Relaxed point defects in InAlN2 (Pna21)

Each is one defect in a periodic cell, named by the atoms that it adds and removes. Nearby atoms may have rearranged, and its site needn't be the most stable one. Unless it was free, the lattice is the bulk crystal's, which may come from another functional.

Al in place of one N atom (Al17In16N31, charge +4), loosely relaxed in r2SCAN+rVV10:
64
Lattice="-5.7022 -6.6326 5.3494 5.7022 -6.6326 5.3494 -5.7022 6.6326 5.3494" pbc="T T T"
Al -0.292 -0.552 1.458
N -2.1 -0.899 2.097
N 0.443 -2.148 2.234
Al -1.09 -1.719 3.524
N -2.881 -2.455 4.395
N -3.348 -5.558 4.704
N -0.514 -4.192 4.762
N -3.446 1.044 4.807
N 2.292 -5.588 4.868
N -0.39 -0.755 4.888
In -5.089 3.977 5.193
Al 0.458 -5.748 5.323
Al -2.331 -4.083 5.284
In -5.091 -2.446 5.284
Al -5.249 0.82 5.304
Al -2.399 2.525 5.332
Al 3.359 -4.1 5.355
In 0.665 -2.534 5.564
In -2.421 -0.637 5.613
N 0.364 -5.905 7.192
N -2.523 -3.973 7.163
N 3.293 -3.996 7.241
N -5.299 0.644 7.179
N -2.622 2.738 7.2
N 0.579 -8.882 7.418
N -7.905 -0.985 7.437
N -2.32 -7.504 7.519
N -5.079 -2.372 7.456
N 0.636 -2.365 7.715
N -2.261 -0.925 7.731
Al 2.352 -9.089 7.879
In -6.178 2.392 7.915
Al -0.449 -7.39 7.98
In 2.35 -5.767 7.994
In -3.515 -5.746 7.997
In -6.117 -4.24 7.99
In -0.57 -4.184 8.007
Al -3.293 -2.501 8.026
Al -6.105 -0.858 7.985
Al -3.36 -9.003 8.056
Al -0.42 -0.865 8.095
In -3.381 0.945 8.074
N -0.279 -7.319 9.849
Al 0.541 -12.259 9.917
N -3.178 -9.25 9.911
N -3.225 -2.679 9.888
N -8.796 -2.554 9.927
N -6.01 -0.629 9.857
N -0.547 -10.813 10.083
N -3.468 -5.676 10.231
N -6.283 -4.337 10.23
N -0.614 -4.327 10.18
N -0.298 -0.648 10.216
In -2.505 -0.829 10.505
In -2.27 -7.448 10.611
In -5.242 -2.484 10.596
Al -2.429 -4.156 10.675
In -7.999 -0.72 10.689
Al -5.264 -5.818 10.822
N -2.469 -3.937 12.539
N -5.352 -5.89 12.865
In -3.205 -5.811 13.218
In -6.318 -3.953 13.24
Al -3.175 -9.102 13.405

Al in place of one N atom (Al17In16N31, charge +6), loosely relaxed in r2SCAN+rVV10:
64
Lattice="-5.7022 -6.6326 5.3494 5.7022 -6.6326 5.3494 -5.7022 6.6326 5.3494" pbc="T T T"
N 0.6 -2.366 2.106
N -2.245 -0.986 2.289
Al -0.396 -0.898 2.729
N -3.193 -2.662 4.585
N -0.369 -0.738 4.585
N -3.412 -5.693 4.76
N -0.6 -4.341 4.775
N -3.481 0.975 4.905
In -5.242 -2.539 4.983
Al -2.415 2.515 5.24
Al -5.2 -5.834 5.327
Al 0.423 -5.766 5.34
Al -2.404 -4.206 5.297
Al 3.232 -4.21 5.279
In 0.503 -2.539 5.317
In -2.366 -0.845 5.321
Al -5.339 0.821 5.306
In -5.148 4.081 5.289
N -2.415 2.805 7.097
N -5.353 -6.025 7.195
N 0.359 -6.036 7.164
N -2.454 -4.131 7.173
N 3.076 -4.058 7.16
N -5.395 0.658 7.2
N -2.264 -7.583 7.458
N 0.493 -2.368 7.484
N 0.577 -9.016 7.588
N -2.507 -0.93 7.644
In -3.381 1.125 7.648
Al -3.293 -9.068 7.986
Al 2.419 -9.139 8.039
Al -0.477 -7.483 7.985
In -3.389 -5.847 8.022
In -6.422 -4.413 7.956
In -0.416 -4.255 7.98
Al -0.462 -0.834 8.032
Al -6.481 -0.501 8.045
In -6.268 2.566 7.979
In 2.264 -5.873 8.076
Al -2.753 -2.672 8.085
Al -3.97 -0.824 9.193
N -5.807 -0.804 9.738
N -3.211 -9.325 9.848
N -8.876 -2.627 9.813
N -0.393 -7.321 9.877
N -3.281 -2.491 9.86
N -0.278 -0.71 9.879
N -3.452 0.795 10.019
N -6.316 -4.348 10.066
N -0.644 -4.29 10.142
N -0.616 -10.991 10.223
N -3.49 -5.64 10.17
In -2.408 -7.479 10.606
Al -5.299 -5.852 10.663
Al -2.441 -4.176 10.692
In -8.105 -0.857 10.677
In -5.286 -2.691 10.831
In -2.04 -0.779 10.946
N -5.476 -5.969 12.534
N -2.554 -3.992 12.542
N -2.378 -7.612 12.776
Al -3.366 -9.131 13.311
In -3.488 -5.782 13.29
In -6.258 -4.202 13.383

Al in place of one N atom (Al17In16N31, charge -2), loosely relaxed in r2SCAN+rVV10:
64
Lattice="-5.7022 -6.6326 5.3494 5.7022 -6.6326 5.3494 -5.7022 6.6326 5.3494" pbc="T T T"
N -2.244 -0.969 2.148
N 0.592 -2.336 2.186
Al -0.439 -0.866 2.697
N -3.111 -2.666 4.413
N -0.342 -0.692 4.567
N 2.227 -5.676 4.804
N -3.458 -5.597 4.904
N -0.565 -4.245 4.857
N -3.467 0.92 4.875
In -5.23 -2.569 5.046
Al -5.287 -5.771 5.348
Al 3.272 -4.172 5.312
Al 0.431 -5.761 5.372
Al -2.388 -4.111 5.376
In 0.542 -2.469 5.38
In -2.359 -0.896 5.366
Al -5.295 0.796 5.362
Al -2.471 2.446 5.395
In -5.185 4.115 5.371
N -5.391 -6.056 7.197
N 0.387 -5.981 7.212
N 3.078 -4.059 7.199
N -5.468 0.807 7.24
N -2.293 -4.031 7.253
N -2.639 2.604 7.251
N 0.573 -8.976 7.387
N -2.314 -7.602 7.52
Al -5.058 -2.344 7.455
N 0.636 -2.345 7.536
N -2.065 -0.91 7.52
Al 2.407 -9.108 7.914
Al -0.469 -7.469 7.928
In -3.41 -5.722 7.988
In -0.361 -4.192 8.043
Al -0.305 -0.803 8.048
In -3.448 0.706 7.995
Al -3.31 -9.113 8.057
In 2.326 -5.867 8.052
In -6.33 -4.299 8.082
Al -2.887 -2.488 8.13
Al -6.365 -0.589 8.125
In -6.249 2.583 8.059
N -0.376 -7.258 9.777
N -3.181 -9.247 9.93
N -8.894 -2.668 9.908
N -0.258 -0.701 9.916
N -0.68 -11.037 9.988
N -3.012 -2.597 10.007
N -6.174 -0.564 9.996
N -3.442 -5.64 10.166
N -0.558 -4.306 10.186
N -6.357 -4.36 10.341
In -5.175 -2.477 10.393
In -2.292 -7.439 10.711
Al -5.251 -5.822 10.717
Al -2.371 -4.177 10.715
In -8.13 -0.821 10.73
In -2.264 -0.746 10.699
N -5.306 -5.944 12.573
N -2.501 -4.002 12.559
N -2.416 -7.493 12.898
In -6.289 -4.153 13.171
Al -3.255 -9.118 13.377
In -3.413 -5.7 13.434

Al in place of one N atom (Al17In16N31, charge +3, atomic moments summing to 0.6 μB), loosely relaxed in r2SCAN+rVV10:
64
Lattice="-5.7022 -6.6326 5.3494 5.7022 -6.6326 5.3494 -5.7022 6.6326 5.3494" pbc="T T T"
N 0.577 -2.253 2.182
N -2.331 -0.991 2.219
Al -0.585 -0.986 2.867
N -3.348 -5.648 4.647
N -3.204 -2.645 4.596
N -0.34 -0.675 4.677
N -0.567 -4.271 4.848
N 2.267 -5.679 4.873
N -3.45 0.975 4.862
Al -2.394 -4.158 5.338
Al 0.432 -5.79 5.371
Al 3.284 -4.178 5.373
In -5.183 -2.531 5.382
In 0.549 -2.525 5.404
In -2.392 -0.823 5.38
Al -5.266 0.827 5.371
Al -2.473 2.483 5.381
In -5.157 4.124 5.353
Al -6.023 -5.942 6.163
N 0.349 -5.937 7.24
N -2.503 -4.019 7.221
N 3.307 -4.042 7.275
N -5.377 0.689 7.252
N -2.649 2.651 7.252
N 0.577 -8.931 7.525
N -5.081 -2.348 7.538
N -7.882 -1.075 7.458
N -2.257 -0.973 7.546
N -2.304 -7.542 7.556
N 0.629 -2.367 7.569
Al -0.445 -7.414 8.049
In -0.531 -4.169 8.027
Al -3.267 -2.507 8.017
Al -6.105 -0.851 8.042
Al -0.472 -0.94 8.031
In -6.16 2.523 8.042
Al -3.326 -9.059 8.063
Al 2.373 -9.141 8.087
In 2.313 -5.801 8.051
In -3.48 -5.743 8.082
In -3.397 0.804 8.058
In -6.131 -4.099 8.231
N -3.17 -9.307 9.923
N -0.302 -7.343 9.922
N -3.184 -2.66 9.893
N -8.87 -2.616 9.93
N -6.041 -0.671 9.917
N -0.307 -0.598 10.001
N -0.524 -11.086 10.235
N -0.572 -4.282 10.196
N -3.425 -5.676 10.343
N -6.291 -4.294 10.405
In -2.287 -7.508 10.634
Al -2.375 -4.128 10.71
In -5.161 -2.436 10.7
In -2.436 -0.882 10.721
In -8.038 -0.791 10.711
Al -5.241 -5.814 10.842
N -2.444 -3.907 12.572
N -5.294 -5.912 12.856
In -3.004 -5.831 13.11
In -6.36 -3.959 13.135
Al -3.235 -9.14 13.403
Al -5.053 -5.698 14.73

Al in place of one N atom (Al17In16N31, charge +1, atomic moments summing to 0.6 μB), loosely relaxed in r2SCAN+rVV10:
64
Lattice="-5.7022 -6.6326 5.3494 5.7022 -6.6326 5.3494 -5.7022 6.6326 5.3494" pbc="T T T"
N 0.562 -2.305 2.209
N -2.413 -1.044 2.316
Al -0.592 -0.919 2.762
N -3.334 -5.64 4.599
N -3.229 -2.674 4.623
N -0.335 -0.657 4.624
N 2.267 -5.69 4.882
N -0.566 -4.276 4.858
N -3.454 0.982 4.861
In -2.386 -0.831 5.327
Al 0.437 -5.793 5.383
Al -2.393 -4.165 5.353
Al 3.308 -4.202 5.402
In -5.198 -2.552 5.425
In 0.553 -2.508 5.362
Al -5.265 0.828 5.376
Al -2.489 2.494 5.388
In -5.168 4.15 5.375
Al -5.834 -5.969 6.251
N -2.474 -4 7.229
N 0.353 -5.946 7.252
N 3.228 -3.986 7.277
N -5.391 0.69 7.255
N -2.684 2.627 7.26
N 0.574 -8.95 7.524
N 0.615 -2.355 7.524
N -7.889 -1.07 7.45
N -2.26 -0.969 7.496
N -2.265 -7.589 7.566
N -5.075 -2.312 7.568
In 2.344 -5.788 8.039
In -3.555 -5.743 8.027
In -0.519 -4.165 8.023
Al -3.259 -2.495 8.024
Al -0.482 -0.942 8.001
Al -6.118 -0.845 8.049
Al 2.34 -9.178 8.118
Al -3.332 -9.074 8.065
Al -0.432 -7.434 8.055
In -3.403 0.775 8.071
In -6.173 2.515 8.054
In -6.146 -4.146 8.222
N -3.149 -9.324 9.92
N -0.29 -7.349 9.931
N -8.888 -2.606 9.93
N -3.138 -2.603 9.91
N -6.057 -0.661 9.927
N -0.285 -0.63 9.913
N -0.565 -4.28 10.197
N -0.505 -11.103 10.256
N -3.416 -5.667 10.367
N -6.304 -4.256 10.48
In -2.29 -7.507 10.613
Al -2.372 -4.111 10.702
In -5.129 -2.42 10.685
In -8.06 -0.781 10.731
Al -5.247 -5.796 10.81
In -2.336 -0.837 10.824
N -2.446 -3.901 12.568
N -5.298 -5.912 12.835
In -3.026 -5.828 13.066
In -6.374 -3.969 13.083
Al -3.266 -9.117 13.398
Al -5.067 -5.71 14.717

Al in place of one N atom (Al17In16N31, charge +5, atomic moments summing to 0.5 μB), loosely relaxed in r2SCAN+rVV10:
64
Lattice="-5.7022 -6.6326 5.3494 5.7022 -6.6326 5.3494 -5.7022 6.6326 5.3494" pbc="T T T"
N 0.594 -2.358 2.111
N -2.259 -0.998 2.294
Al -0.413 -0.874 2.729
N -3.229 -2.674 4.601
N -0.367 -0.743 4.589
N -3.42 -5.704 4.757
N -0.602 -4.338 4.773
N -3.476 0.979 4.912
In -5.247 -2.546 5.236
Al -2.397 2.513 5.227
Al -5.213 -5.846 5.326
Al -2.409 -4.216 5.286
Al 3.237 -4.211 5.285
In 0.502 -2.543 5.316
In -2.369 -0.856 5.301
Al -5.334 0.809 5.314
In -5.14 4.086 5.292
Al 0.417 -5.764 5.359
N -5.377 -6.008 7.196
N 0.374 -6.02 7.193
N -2.436 -4.161 7.164
N 3.09 -4.047 7.161
N -5.383 0.652 7.215
N 0.577 -9.008 7.546
N -2.249 -7.587 7.462
N 0.496 -2.365 7.483
N -2.505 -0.947 7.63
In -3.355 1.115 7.647
In -6.313 -4.231 7.884
Al -3.289 -9.072 7.977
Al -0.449 -7.495 8.008
In -3.404 -5.865 8.007
In -0.432 -4.236 7.997
Al -2.895 -2.697 8.004
Al -0.483 -0.84 8.027
Al -6.433 -0.611 7.989
In -6.275 2.547 7.972
Al 2.384 -9.141 8.059
In 2.315 -5.841 8.072
Al -3.974 -0.815 9.198
N -5.821 -0.788 9.749
N -3.214 -9.329 9.84
N -8.872 -2.623 9.811
N -3.287 -2.496 9.837
N -0.374 -7.351 9.898
N -0.296 -0.721 9.879
N -6.311 -4.345 10.032
N -3.455 0.801 10.024
N -0.621 -11.002 10.214
N -3.492 -5.64 10.163
N -0.637 -4.296 10.162
In -2.404 -7.477 10.593
Al -5.31 -5.841 10.656
Al -2.448 -4.164 10.682
In -8.071 -0.852 10.665
In -5.29 -2.695 10.82
In -2.063 -0.797 10.944
N -8.104 -3.83 12.442
N -5.49 -5.961 12.534
N -2.566 -3.986 12.542
N -2.388 -7.608 12.766
Al -3.367 -9.13 13.305
In -3.485 -5.793 13.285
In -6.23 -4.162 13.414

Al in place of one N atom (Al17In16N31, charge -1, atomic moments summing to 0.5 μB), loosely relaxed in r2SCAN+rVV10:
64
Lattice="-5.7022 -6.6326 5.3494 5.7022 -6.6326 5.3494 -5.7022 6.6326 5.3494" pbc="T T T"
N 0.593 -2.331 2.176
N -2.247 -0.964 2.156
Al -0.437 -0.856 2.695
N -3.113 -2.661 4.422
N -0.338 -0.695 4.565
N 2.223 -5.675 4.808
N -3.449 -5.613 4.895
N -0.575 -4.26 4.86
N -3.469 0.924 4.871
In -5.235 -2.569 4.995
Al -5.284 -5.778 5.344
Al 3.272 -4.174 5.31
Al 0.431 -5.768 5.373
Al -2.399 -4.111 5.367
In 0.539 -2.476 5.372
In -2.353 -0.884 5.352
Al -5.294 0.799 5.352
Al -2.47 2.446 5.39
In -5.181 4.112 5.361
N -5.386 -6.028 7.205
N 0.352 -5.967 7.215
N 3.077 -4.066 7.197
N -5.45 0.789 7.238
N -2.625 2.613 7.246
N -2.387 -3.978 7.256
N 0.576 -8.976 7.413
Al -5.048 -2.371 7.412
N -2.312 -7.6 7.516
N 0.624 -2.349 7.531
N -2.061 -0.878 7.511
Al 2.417 -9.111 7.922
Al -0.474 -7.467 7.937
In 2.303 -5.865 8.049
In -3.404 -5.745 7.993
In -0.411 -4.179 8.032
Al -0.299 -0.799 8.049
In -3.427 0.738 7.999
Al -3.308 -9.113 8.052
In -6.362 -4.302 8.094
In -6.238 2.588 8.058
Al -2.864 -2.415 8.174
Al -6.351 -0.547 8.155
N -0.384 -7.26 9.787
N -3.184 -9.252 9.925
N -8.89 -2.669 9.901
N -0.266 -0.706 9.918
N -0.678 -11.043 9.988
N -3.03 -2.591 10.02
N -6.147 -0.601 9.995
N -3.441 -5.635 10.164
N -0.565 -4.305 10.18
N -6.351 -4.364 10.342
In -5.171 -2.5 10.461
In -2.31 -7.44 10.689
Al -5.246 -5.83 10.717
Al -2.37 -4.176 10.718
In -8.125 -0.835 10.729
In -2.263 -0.734 10.716
N -5.278 -5.954 12.574
N -2.491 -4.01 12.565
N -2.361 -7.54 12.881
In -6.279 -4.171 13.174
Al -3.267 -9.135 13.373
In -3.387 -5.724 13.426

In in place of one N atom (Al16In17N31, charge +2), loosely relaxed in r2SCAN+rVV10:
64
Lattice="-5.7022 -6.6326 5.3494 5.7022 -6.6326 5.3494 -5.7022 6.6326 5.3494" pbc="T T T"
N 0.563 -2.353 2.188
N -2.213 -0.949 2.218
Al -0.51 -1.052 2.933
N -3.19 -2.636 4.592
N -0.346 -0.681 4.718
N -3.548 -5.626 4.752
N -3.461 0.977 4.813
N 2.249 -5.679 4.859
N -0.62 -4.304 4.877
Al 3.272 -4.155 5.315
Al -2.481 2.482 5.346
In -5.19 4.118 5.349
Al 0.426 -5.801 5.382
Al -2.444 -4.161 5.372
In -5.192 -2.537 5.366
In 0.522 -2.548 5.415
In -2.408 -0.805 5.373
Al -5.267 0.827 5.356
In -5.11 -5.973 6.553
N 3.111 -3.935 7.188
N -5.373 0.665 7.23
N -2.678 2.602 7.202
N 0.359 -5.929 7.251
N -2.546 -4.082 7.27
N 0.713 -8.904 7.443
N -2.102 -7.774 7.521
N -5.111 -2.323 7.547
N -7.938 -1.018 7.527
N -2.295 -1.01 7.52
N 0.563 -2.338 7.554
Al -3.325 -9.119 8.038
Al -0.331 -7.463 8.035
In 2.357 -5.769 8.002
In -0.52 -4.153 8.024
Al -3.301 -2.533 8.041
Al -0.519 -0.926 8.011
Al -6.129 -0.831 8.046
In -3.39 0.778 8.047
Al 2.453 -9.107 8.068
In -6.317 -4.075 8.063
In -6.162 2.45 8.064
In -3.137 -5.97 8.269
N -0.659 -10.835 9.937
N -3.241 -9.277 9.903
N -0.311 -7.333 9.916
N -8.911 -2.614 9.915
N -3.148 -2.632 9.915
N -6.075 -0.651 9.913
N -0.343 -0.644 9.942
N -0.589 -4.294 10.192
N -6.31 -4.265 10.311
N -3.415 -5.684 10.429
In -5.147 -2.434 10.626
In -2.272 -7.57 10.717
Al -2.376 -4.112 10.745
In -8.06 -0.808 10.716
In -2.344 -0.814 10.734
Al -5.281 -5.776 10.827
N -2.426 -3.929 12.61
N -5.386 -5.872 12.837
In -3.171 -5.799 13.136
In -6.391 -3.802 13.102
Al -3.324 -9.099 13.399
Al -5.322 -5.633 14.757

In in place of one N atom (Al16In17N31, charge +4), loosely relaxed in r2SCAN+rVV10:
64
Lattice="-5.7022 -6.6326 5.3494 5.7022 -6.6326 5.3494 -5.7022 6.6326 5.3494" pbc="T T T"
N 0.573 -2.269 2.163
N -2.257 -0.945 2.183
Al -0.594 -1.084 2.936
N -3.19 -2.633 4.58
N -0.345 -0.689 4.697
N -3.529 -5.66 4.775
N -0.614 -4.303 4.843
N -3.463 0.972 4.836
N 2.256 -5.677 4.867
Al -2.435 -4.16 5.344
Al 3.297 -4.187 5.343
In -5.185 -2.516 5.334
In -5.176 4.097 5.327
Al 0.428 -5.799 5.365
In 0.537 -2.561 5.386
In -2.408 -0.81 5.387
Al -5.275 0.823 5.357
Al -2.489 2.473 5.376
In -5.295 -5.898 6.41
N 0.337 -5.932 7.236
N -2.539 -4.042 7.239
N 3.232 -4.014 7.237
N -5.363 0.675 7.234
N -2.651 2.643 7.236
N 0.623 -8.904 7.505
N -2.266 -7.596 7.525
N -5.107 -2.361 7.516
N 0.6 -2.37 7.529
N -7.915 -1.047 7.514
N -2.288 -0.995 7.53
Al -0.416 -7.424 8.039
In 2.313 -5.798 8.028
In -0.509 -4.151 8.018
Al -3.293 -2.51 8.035
Al -0.504 -0.965 7.989
Al -6.108 -0.834 8.038
In -6.157 2.48 8.035
Al -3.331 -9.081 8.056
Al 2.411 -9.104 8.066
In -3.387 0.799 8.057
In -6.316 -3.946 8.248
In -3.157 -5.793 8.26
N -3.193 -9.304 9.914
N -0.334 -7.332 9.912
N -8.887 -2.632 9.911
N -3.168 -2.642 9.906
N -6.053 -0.674 9.909
N -0.324 -0.663 9.935
N -0.566 -10.989 10.12
N -0.597 -4.299 10.187
N -3.431 -5.678 10.374
N -6.301 -4.278 10.366
In -2.288 -7.556 10.703
Al -2.381 -4.106 10.741
In -5.128 -2.42 10.696
In -8.04 -0.818 10.677
In -2.357 -0.828 10.694
Al -5.272 -5.804 10.827
N -2.449 -3.924 12.603
N -5.346 -5.906 12.813
In -3.098 -5.819 13.141
In -6.369 -3.885 13.138
Al -3.293 -9.131 13.392
Al -5.238 -5.706 14.68

In in place of one N atom (Al16In17N31, charge +6), loosely relaxed in r2SCAN+rVV10:
64
Lattice="-5.7022 -6.6326 5.3494 5.7022 -6.6326 5.3494 -5.7022 6.6326 5.3494" pbc="T T T"
N 0.636 -2.367 2.11
N -2.207 -0.94 2.266
Al -0.33 -0.861 2.608
N -0.078 -0.702 4.462
N -3.225 -2.517 4.677
N -3.465 -5.618 4.846
N -0.62 -4.289 4.848
N 2.209 -5.663 4.946
N -3.472 0.922 4.872
In -2.003 -0.671 5.057
Al -5.273 -5.851 5.309
Al -5.335 0.971 5.278
Al -2.478 2.495 5.349
In -5.171 4.148 5.31
Al 0.398 -5.792 5.399
Al 3.263 -4.16 5.37
Al -2.438 -4.13 5.391
In 0.599 -2.548 5.355
In -4.265 -1.165 6.314
N -5.315 -5.947 7.185
N 3.2 -3.975 7.246
N -5.318 0.549 7.212
N -2.597 2.64 7.201
N 0.326 -5.967 7.259
N -2.527 -3.975 7.27
N 0.58 -2.372 7.504
N -2.36 -0.926 7.458
N 0.57 -9.024 7.622
N -2.258 -7.587 7.556
Al -3.272 -9.095 8.044
Al 2.457 -9.075 8.028
Al -0.465 -7.442 8.012
In -3.353 -5.8 8.049
In 2.287 -5.806 8.001
In -0.46 -4.168 7.996
Al -0.391 -0.86 8.013
In -6.359 -4.401 8.101
In -6.222 2.611 8.058
Al -6.468 -0.474 8.237
In -3.355 0.959 8.201
Al -2.78 -2.532 8.305
In 0.306 -9.411 9.898
N -3.129 -9.273 9.911
N -8.888 -2.626 9.903
N -0.378 -0.727 9.878
N -0.722 -11.14 10.029
N -0.285 -7.337 9.983
N -3.204 -2.587 10.043
N -6.084 -0.693 9.977
N -3.365 -5.623 10.2
N -6.301 -4.332 10.231
N -0.633 -4.226 10.172
In -2.35 -7.45 10.7
Al -5.138 -5.81 10.673
In -5.226 -2.5 10.708
Al -2.408 -4.14 10.779
In -8.122 -0.817 10.76
In -2.308 -0.762 10.79
N -5.351 -6.039 12.507
N -2.497 -3.983 12.653
N -2.332 -7.572 12.862
In -6.328 -4.314 13.106
Al -3.301 -9.099 13.399
In -3.44 -5.759 13.393

In in place of one N atom (Al16In17N31, charge -2), loosely relaxed in r2SCAN+rVV10:
64
Lattice="-5.7022 -6.6326 5.3494 5.7022 -6.6326 5.3494 -5.7022 6.6326 5.3494" pbc="T T T"
N -2.237 -0.963 2.139
N 0.594 -2.334 2.191
Al -0.435 -0.87 2.7
N -3.083 -2.661 4.395
N -0.344 -0.686 4.569
N 2.227 -5.673 4.802
N -3.458 -5.582 4.915
N -0.559 -4.24 4.86
In -5.228 -2.569 4.909
N -3.467 0.916 4.88
Al 3.272 -4.17 5.312
Al -5.286 -5.758 5.353
Al 0.433 -5.757 5.368
Al -2.38 -4.102 5.383
In 0.546 -2.464 5.383
In -2.359 -0.899 5.381
Al -5.297 0.798 5.367
Al -2.482 2.446 5.403
In -5.181 4.118 5.378
N -5.39 -6.063 7.199
N 0.388 -5.988 7.202
N 3.061 -4.069 7.201
N -5.479 0.828 7.244
N -2.252 -4.036 7.26
N -2.656 2.602 7.255
N 0.569 -8.979 7.409
In -5.06 -2.366 7.405
N -2.324 -7.597 7.517
N 0.649 -2.338 7.537
N -2.041 -0.901 7.533
Al 2.421 -9.103 7.899
Al -0.484 -7.459 7.917
In -3.409 -5.705 7.987
In -0.326 -4.194 8.048
In -3.456 0.699 7.996
Al -3.311 -9.109 8.062
In 2.312 -5.883 8.057
In -6.377 -4.365 8.119
Al -2.821 -2.494 8.143
Al -0.284 -0.797 8.056
Al -6.391 -0.544 8.136
In -6.255 2.599 8.067
N -0.384 -7.237 9.761
N -3.176 -9.241 9.934
N -8.891 -2.669 9.911
N -0.241 -0.696 9.921
N -0.689 -11.046 9.97
N -3.002 -2.591 10.014
N -6.178 -0.561 10.001
N -3.437 -5.638 10.166
N -0.549 -4.302 10.188
N -6.362 -4.363 10.363
In -5.173 -2.478 10.397
In -2.285 -7.437 10.721
Al -5.242 -5.823 10.72
Al -2.362 -4.177 10.711
In -8.139 -0.816 10.729
In -2.251 -0.733 10.691
N -5.293 -5.943 12.572
N -2.499 -3.998 12.551
N -2.429 -7.478 12.909
In -6.306 -4.172 13.147
Al -3.247 -9.116 13.382
In -3.414 -5.681 13.446

In in place of one N atom (Al16In17N31, charge +3, atomic moments summing to 0.7 μB), loosely relaxed in r2SCAN+rVV10:
64
Lattice="-5.7022 -6.6326 5.3494 5.7022 -6.6326 5.3494 -5.7022 6.6326 5.3494" pbc="T T T"
N 0.563 -2.293 2.174
N -2.25 -0.949 2.201
Al -0.578 -1.072 2.947
N -3.19 -2.633 4.585
N -0.351 -0.685 4.714
N -3.534 -5.641 4.76
N -3.463 0.977 4.825
N 2.253 -5.675 4.862
N -0.614 -4.301 4.857
Al 3.285 -4.169 5.329
In -5.183 4.102 5.334
Al 0.429 -5.8 5.371
Al -2.437 -4.158 5.357
In 0.53 -2.552 5.403
In -5.187 -2.528 5.352
In -2.415 -0.806 5.386
Al -5.271 0.824 5.356
Al -2.483 2.48 5.358
In -5.167 -5.998 6.495
N 0.348 -5.928 7.242
N 3.165 -3.969 7.21
N -5.367 0.668 7.232
N -2.669 2.629 7.216
N -2.533 -4.057 7.254
N 0.663 -8.907 7.468
N -2.179 -7.679 7.523
N -5.111 -2.354 7.532
N 0.584 -2.348 7.544
N -7.925 -1.03 7.518
N -2.292 -1 7.531
Al -3.33 -9.092 8.046
Al -0.37 -7.444 8.035
In 2.332 -5.78 8.014
In -0.509 -4.148 8.02
Al -3.297 -2.522 8.039
Al -0.51 -0.941 8.003
Al -6.118 -0.839 8.041
In -6.158 2.466 8.047
Al 2.423 -9.108 8.066
In -6.31 -4.047 8.141
In -3.388 0.793 8.052
In -3.131 -5.871 8.264
N -3.22 -9.288 9.906
N -0.321 -7.333 9.913
N -8.9 -2.619 9.914
N -3.158 -2.636 9.912
N -6.06 -0.662 9.909
N -0.332 -0.651 9.947
N -0.616 -10.903 10.02
N -0.594 -4.298 10.188
N -6.307 -4.274 10.33
N -3.424 -5.68 10.4
In -2.279 -7.562 10.708
Al -2.38 -4.107 10.744
In -5.143 -2.435 10.654
In -8.043 -0.812 10.692
In -2.354 -0.818 10.716
Al -5.279 -5.788 10.83
N -2.436 -3.925 12.607
N -5.367 -5.886 12.83
In -3.137 -5.809 13.14
In -6.386 -3.843 13.133
Al -3.304 -9.112 13.396
Al -5.283 -5.663 14.727

In in place of one N atom (Al16In17N31, charge +1, atomic moments summing to 0.6 μB), loosely relaxed in r2SCAN+rVV10:
64
Lattice="-5.7022 -6.6326 5.3494 5.7022 -6.6326 5.3494 -5.7022 6.6326 5.3494" pbc="T T T"
N 0.566 -2.402 2.217
N -2.257 -0.974 2.231
Al -0.505 -1.034 2.859
N -3.205 -2.654 4.592
N -0.344 -0.665 4.674
N -3.56 -5.641 4.766
N -3.463 0.986 4.807
N 2.248 -5.681 4.86
N -0.629 -4.319 4.871
Al 3.28 -4.161 5.322
In -2.409 -0.81 5.326
Al 0.425 -5.802 5.387
Al -2.449 -4.169 5.381
In -5.198 -2.563 5.377
In 0.516 -2.546 5.355
Al -5.267 0.83 5.355
Al -2.491 2.494 5.351
In -5.198 4.15 5.374
In -5.125 -5.896 6.646
N 3.142 -3.931 7.196
N -5.373 0.667 7.227
N -2.68 2.606 7.206
N 0.369 -5.933 7.256
N -2.487 -4.038 7.268
N 0.694 -8.912 7.459
N -2.114 -7.746 7.527
N -5.092 -2.287 7.548
N 0.589 -2.344 7.487
N -7.929 -1.014 7.532
N -2.305 -1 7.465
Al -0.526 -0.954 7.944
Al -3.315 -9.112 8.042
Al -0.343 -7.463 8.042
In 2.375 -5.763 7.995
In -0.491 -4.14 8.029
Al -3.285 -2.518 8.032
Al -6.123 -0.822 8.05
In -3.385 0.774 8.04
Al 2.432 -9.118 8.077
In -6.282 -4.034 8.119
In -6.175 2.435 8.066
In -3.144 -5.904 8.298
N -0.399 -0.748 9.809
N -0.659 -10.868 9.939
N -3.22 -9.278 9.904
N -0.3 -7.342 9.923
N -8.924 -2.606 9.912
N -3.15 -2.628 9.914
N -6.081 -0.65 9.92
N -0.584 -4.287 10.198
N -6.314 -4.246 10.365
N -3.404 -5.685 10.481
In -5.138 -2.421 10.646
In -2.267 -7.56 10.717
In -8.074 -0.799 10.729
In -2.317 -0.809 10.746
Al -5.28 -5.772 10.824
Al -2.373 -4.106 10.753
N -2.435 -3.925 12.616
N -5.391 -5.887 12.839
In -3.199 -5.802 13.133
In -6.377 -3.849 13.1
Al -3.317 -9.097 13.389
Al -5.355 -5.721 14.81
